Relaxed point defects in TlAsO2 (Pbcm)

Each is one defect in a periodic cell, named by the atoms that it adds and removes. Nearby atoms may have rearranged, and its site needn't be the most stable one. Unless it was free, the lattice is the bulk crystal's, which may come from another functional.

As in place of one O atom (As17O31Tl16, charge +3), loosely relaxed in r2SCAN+rVV10:
64
Lattice="0 0 10.6783 -7.291 -7.3798 5.3392 7.291 -7.3798 5.3392" pbc="T T T"
O -2.544 -4.31 4.035
Tl 0.713 -2.848 4.009
O 2.102 -5.562 5.406
Tl 1.04 -7.937 6.412
Tl -6.309 -7.829 6.62
O 1.87 -3.167 6.601
As -3.047 -8.561 6.7
As 4.529 -8.34 6.707
As -3.443 -5.341 6.677
As 2.862 -4.55 6.716
Tl -0.664 -4.146 6.705
O 5.74 -7.121 6.784
O -2.41 -6.875 6.764
O -2.049 -9.22 8.036
O 1.969 -5.431 8.034
O 5.178 -9.371 8.056
O -4.426 -5.55 8.152
Tl 0.759 -9.961 8.965
O -5.681 -7.772 9.026
O -2.066 -11.586 9.389
As -2.969 -10.144 9.401
As 4.108 -10.113 9.371
Tl -0.852 -6.706 9.375
O -1.643 -4.197 9.397
As -2.787 -2.915 9.401
Tl 0.867 -2.92 9.425
As -4.364 -6.768 9.512
Tl 6.244 -6.772 9.491
As 2.787 -6.23 9.486
O 1.766 -7.586 9.615
O -5.308 -5.647 10.607
O 5.128 -9.374 10.718
O -2.027 -9.329 10.738
O 1.874 -5.155 10.696
As 1.546 -12.502 10.785
O 1.989 -11.092 11.622
As -4.483 -4.561 11.852
Tl -1.251 -11.826 11.959
Tl 0.935 -8.357 12.027
O -1.533 -7.024 11.985
As 4.314 -8.454 12.079
As -2.72 -8.264 12.056
O 5.27 -7.034 12.061
Tl -1.058 -4.352 12.107
As 2.616 -4.232 12.079
O 1.391 -2.984 12.125
Tl -6.372 -8.055 12.151
O -5.156 -5.567 13.258
O 5.279 -9.353 13.369
O -1.909 -9.213 13.398
O 1.911 -5.275 13.403
As -4.116 -6.546 14.373
Tl 1.055 -10.64 14.481
Tl 6.15 -6.742 14.55
O 1.722 -7.674 14.594
Tl -0.823 -6.552 14.597
As 2.823 -6.353 14.588
As -2.713 -10.163 14.726
O -5.223 -7.796 14.667
O -1.57 -11.434 14.796
O 5.327 -9.303 16.055
O -1.957 -9.094 16.068
O 1.629 -10.699 17.193
Tl -1.009 -11.846 17.375

As in place of one O atom (As17O31Tl16, charge +5), loosely relaxed in r2SCAN+rVV10:
64
Lattice="0 0 10.6783 -7.291 -7.3798 5.3392 7.291 -7.3798 5.3392" pbc="T T T"
O -1.946 -4.22 3.877
Tl 1.014 -3.026 3.961
As -2.679 -2.724 3.994
O -4.923 -5.466 5.321
O -1.67 -1.896 5.297
O 2.045 -5.536 5.402
As 4.385 -8.282 6.587
Tl -6.494 -8.029 6.587
O 5.377 -6.896 6.588
O -2.742 -6.706 6.637
As -3.301 -8.468 6.728
Tl 0.902 -8.075 6.679
As -3.805 -5.217 6.699
As 2.958 -4.621 6.703
Tl -0.557 -4.333 6.77
O 1.878 -3.303 6.842
O -4.979 -5.75 7.945
O 5.284 -9.15 7.992
O -2.259 -8.951 8.105
O 2.214 -5.676 8.067
Tl 0.524 -10.734 8.944
Tl 6.574 -6.73 9.239
O -1.763 -4.166 9.243
O -1.801 -11.369 9.286
O -5.456 -7.905 9.434
O 2.251 -7.934 9.447
Tl -0.927 -6.686 9.371
As 3.169 -6.299 9.434
As -2.907 -10.062 9.465
As -4.372 -6.586 9.492
Tl 1.036 -2.97 9.463
As 2.365 -9.263 10.598
O -5.352 -5.508 10.611
O 2.149 -5.582 10.712
O -1.968 -9.188 10.768
As 4.569 -8.481 11.872
O 5.057 -6.882 11.898
Tl -0.991 -11.772 12.029
Tl -6.29 -8.164 12.038
Tl -0.915 -4.299 11.985
As -2.683 -8.162 12.101
O -1.427 -6.954 12.1
As 2.899 -4.639 12.132
O 1.831 -3.311 12.129
Tl 0.783 -7.766 12.379
O 5.282 -9.229 13.29
O 2.004 -5.683 13.362
O -1.934 -9.121 13.457
As -4.45 -6.478 14.522
Tl 0.993 -10.511 14.625
Tl 6.245 -6.72 14.618
As 4.449 -10.236 14.661
As -2.892 -10.058 14.702
O -5.601 -7.727 14.718
O -1.874 -11.434 14.756
O 1.627 -7.833 14.763
As 2.803 -6.559 14.77
Tl -1.089 -6.634 14.943
O 5.267 -9.238 15.964
O -2.18 -9.107 16.151
Tl -1.137 -11.91 17.16
O 1.594 -10.602 17.197
As 2.729 -11.905 17.276
O 1.907 -12.786 18.682

As in place of one O atom (As17O31Tl16, charge -1), loosely relaxed in r2SCAN+rVV10:
64
Lattice="0 0 10.6783 -7.291 -7.3798 5.3392 7.291 -7.3798 5.3392" pbc="T T T"
O -1.832 -4.138 3.927
Tl 0.942 -2.912 3.905
O 2.017 -5.405 5.247
Tl -6.319 -7.921 6.629
O 5.571 -6.946 6.597
As 4.485 -8.274 6.667
As -2.887 -8.222 6.667
Tl 0.936 -7.908 6.663
O -1.782 -6.912 6.675
As 2.865 -4.596 6.661
Tl -1.038 -4.323 6.656
Tl 0.791 -0.856 6.656
O 1.798 -3.274 6.809
O -5.085 -5.78 7.926
O 2.105 -5.719 7.917
O -2.145 -9.143 8.066
O 5.266 -9.146 8.064
Tl 0.757 -9.995 9.17
O -1.934 -11.525 9.294
As 4.361 -10.192 9.304
As 3.127 -6.386 9.321
O -1.908 -4.17 9.322
As -2.963 -10.159 9.361
Tl -0.953 -6.696 9.402
Tl 6.398 -6.687 9.375
As -4.275 -6.446 9.402
Tl 0.914 -3.126 9.394
O 2.352 -7.881 9.533
O -5.357 -7.751 9.641
As 1.505 -12.623 10.364
O -5.039 -5.127 10.422
O 2.197 -5.412 10.579
O -2.109 -9.287 10.717
O 5.15 -9.34 10.725
O 5.131 -6.918 11.837
O -1.898 -6.942 11.943
Tl -1.006 -11.678 12.037
As 4.267 -8.379 12.008
Tl 0.992 -8.09 12.026
As -4.397 -4.596 12.039
As 2.94 -4.561 12.018
Tl -0.975 -4.367 12.034
As -2.914 -8.318 12.063
O 1.838 -3.253 12.089
As 2.821 -11.791 12.173
O 1.685 -10.541 12.604
O -5.114 -6.088 12.817
O 2.089 -5.633 13.25
O -1.983 -9.211 13.395
O 5.233 -9.184 13.377
As -4.466 -6.765 14.421
O -5.587 -8.095 14.496
Tl 6.238 -6.763 14.649
Tl -1.045 -6.679 14.636
O -1.808 -11.518 14.737
As -2.843 -10.16 14.72
As 4.397 -10.154 14.712
As 2.841 -6.479 14.679
O 1.721 -7.774 14.75
Tl 0.827 -10.313 14.908
O 5.317 -9.306 16.076
O -2.025 -9.244 16.09
Tl -0.999 -11.848 17.437
O 1.699 -10.777 17.663

As in place of one O atom (As17O31Tl16, charge +2, atomic moments summing to 0.7 μB), loosely relaxed in r2SCAN+rVV10:
64
Lattice="0 0 10.6783 -7.291 -7.3798 5.3392 7.291 -7.3798 5.3392" pbc="T T T"
O -1.78 -4.166 3.878
Tl 1.007 -3.049 3.919
O -5.125 -5.44 5.188
O 2.043 -5.536 5.347
O -1.64 -7.072 6.585
As -4.087 -4.952 6.577
As -2.753 -8.379 6.667
As 4.513 -8.231 6.711
Tl -6.294 -8.102 6.677
Tl 1.033 -7.872 6.709
O 5.616 -6.916 6.663
As 2.873 -4.584 6.678
Tl -0.766 -4.382 6.714
O 1.8 -3.245 6.693
O -5.135 -5.719 7.832
O 2.043 -5.551 7.995
O -1.943 -9.238 8.067
O 5.314 -9.112 8.11
Tl 0.939 -10.253 9.243
As 4.426 -10.24 9.243
Tl -1.031 -6.71 9.322
As -4.393 -6.518 9.348
O -1.888 -4.155 9.304
O -1.616 -11.499 9.36
As -2.757 -10.214 9.393
Tl 6.293 -6.737 9.411
As 2.918 -6.423 9.387
Tl 0.996 -3.054 9.428
O -5.528 -7.782 9.484
O 1.87 -7.774 9.473
O -5.198 -5.326 10.489
O 2.081 -5.36 10.642
O 5.144 -9.408 10.779
O -1.99 -9.256 10.751
O 3.979 -7.156 11.904
O -2.14 -6.831 11.914
Tl -0.837 -11.826 11.981
As 4.073 -8.809 12.049
As -2.956 -8.325 12.025
Tl -6.376 -8.199 11.996
Tl 0.732 -7.397 12.024
As 2.976 -4.52 12.009
Tl -0.955 -4.416 12.004
O 2.002 -3.111 12.013
As 2.053 -10.122 12.114
O -5.242 -5.722 13.172
O -2.02 -9.051 13.436
O 5.088 -9.145 13.442
O 2.089 -5.36 13.379
O -1.618 -11.498 14.471
As -2.761 -10.226 14.641
O 1.915 -7.772 14.556
As -4.404 -6.572 14.559
O -5.533 -7.841 14.704
Tl 6.336 -6.802 14.682
Tl -0.979 -6.7 14.733
As 2.932 -6.404 14.651
Tl 0.829 -10.228 14.928
As 4.376 -10.201 14.851
O -1.941 -9.467 16.097
O 5.337 -9.265 16.101
As 2.791 -11.932 17.32
Tl -0.97 -11.934 17.433
O 1.55 -10.717 17.435

As in place of one O atom (As17O31Tl16, charge +4, atomic moments summing to 0.7 μB), loosely relaxed in r2SCAN+rVV10:
64
Lattice="0 0 10.6783 -7.291 -7.3798 5.3392 7.291 -7.3798 5.3392" pbc="T T T"
O -1.68 -4.178 3.837
As -2.694 -2.818 3.837
Tl 0.998 -3.058 3.972
O -1.783 -1.857 5.206
O -4.972 -5.557 5.314
O 2.118 -5.533 5.486
O 5.498 -6.918 6.537
As 4.5 -8.311 6.574
Tl -6.454 -8.017 6.577
Tl 0.938 -8.025 6.632
O -2.746 -6.707 6.634
As -3.822 -5.216 6.647
As -3.301 -8.472 6.718
As 2.964 -4.669 6.842
Tl -0.559 -4.376 6.753
O 1.875 -3.355 6.983
O 5.438 -9.207 7.887
O -4.982 -5.69 7.921
O -2.285 -8.952 8.113
O 2.184 -5.782 8.141
Tl 0.6 -10.592 8.951
Tl 6.531 -6.771 9.236
O -1.773 -4.209 9.206
O -1.799 -11.403 9.252
As -2.823 -2.876 9.295
As -2.941 -10.137 9.421
O -5.483 -7.854 9.389
Tl -1.002 -6.759 9.425
As -4.371 -6.561 9.454
As 3.155 -6.343 9.539
Tl 1.029 -2.966 9.502
O 2.342 -7.992 9.637
O -5.318 -5.477 10.586
O -2.088 -9.277 10.785
O 2.134 -5.58 10.8
As 2.278 -9.189 10.993
As 4.52 -8.54 11.837
O 4.869 -6.904 11.904
Tl -0.903 -4.343 11.938
Tl -0.961 -11.739 11.986
Tl -6.328 -8.226 11.992
O -1.919 -6.883 11.96
As -2.935 -8.262 12.061
As 2.942 -4.586 12.156
O 1.832 -3.289 12.164
Tl 0.614 -7.465 12.497
O 5.286 -9.293 13.22
O -2.056 -9.067 13.451
O 2.133 -5.543 13.493
Tl 1.034 -10.425 14.549
As -4.454 -6.473 14.47
O -5.587 -7.745 14.591
Tl 6.269 -6.72 14.571
O -1.622 -11.342 14.741
As -2.817 -10.115 14.733
O 1.784 -7.802 14.831
As 2.926 -6.512 14.839
Tl -1.212 -6.633 14.912
O 5.331 -9.254 15.893
O -2.154 -9.101 16.159
O 1.569 -10.581 17.132
Tl -1.033 -11.999 17.175
As 2.737 -11.85 17.244
O 1.93 -12.752 18.648

As in place of one O atom (As17O31Tl16, charge -2, atomic moments summing to 0.4 μB), loosely relaxed in r2SCAN+rVV10:
64
Lattice="0 0 10.6783 -7.291 -7.3798 5.3392 7.291 -7.3798 5.3392" pbc="T T T"
O -1.887 -4.16 3.87
Tl 0.94 -2.845 3.861
O 1.958 -5.419 5.254
O 5.535 -6.972 6.509
As 4.439 -8.294 6.603
As 2.817 -4.574 6.642
Tl -1.005 -4.327 6.606
As -2.919 -8.208 6.692
Tl -6.428 -7.86 6.678
Tl 0.951 -7.931 6.714
O -1.766 -6.934 6.659
O 1.741 -3.255 6.794
O -5.068 -5.833 7.898
O 2.097 -5.662 7.933
O 5.203 -9.197 7.982
O -2.279 -8.991 8.219
Tl 0.595 -10.072 9.081
O -1.979 -11.512 9.241
O -1.805 -4.168 9.246
As 4.333 -10.19 9.277
As 3.14 -6.356 9.32
As -3.036 -10.177 9.409
Tl -0.916 -6.704 9.39
As -4.206 -6.453 9.369
O 2.342 -7.842 9.498
Tl 0.956 -3.073 9.451
Tl 6.389 -6.646 9.591
O -5.23 -7.791 9.657
As 1.398 -12.608 10.367
O -4.982 -5.159 10.408
O 5.2 -9.297 10.646
O 2.226 -5.367 10.575
O -2.178 -9.416 10.832
O 4.865 -6.929 11.832
As 4.192 -8.487 11.946
Tl 0.956 -8.214 11.89
O -1.88 -6.989 11.907
Tl -6.469 -8.171 12.006
As -4.179 -4.638 11.962
As 3.004 -4.577 12.038
Tl -0.911 -4.387 12.043
Tl -1.066 -11.721 12.117
As -2.926 -8.331 12.115
O 1.947 -3.223 12.117
As 2.741 -11.771 12.184
O 1.563 -10.606 12.725
O -5.011 -6.017 12.833
O 5.227 -9.186 13.324
O 2.079 -5.62 13.251
O -1.991 -9.138 13.499
O -5.573 -8.037 14.453
As -4.46 -6.697 14.465
As 4.43 -10.199 14.645
Tl -0.984 -6.697 14.634
Tl 6.14 -6.727 14.59
O -1.832 -11.507 14.714
O 1.712 -7.792 14.735
As 2.809 -6.478 14.674
As -2.857 -10.147 14.783
Tl 0.856 -10.313 15.005
O 5.293 -9.333 16.021
O -2.038 -9.344 16.219
Tl -0.718 -11.827 17.45
O 2.102 -10.685 17.637
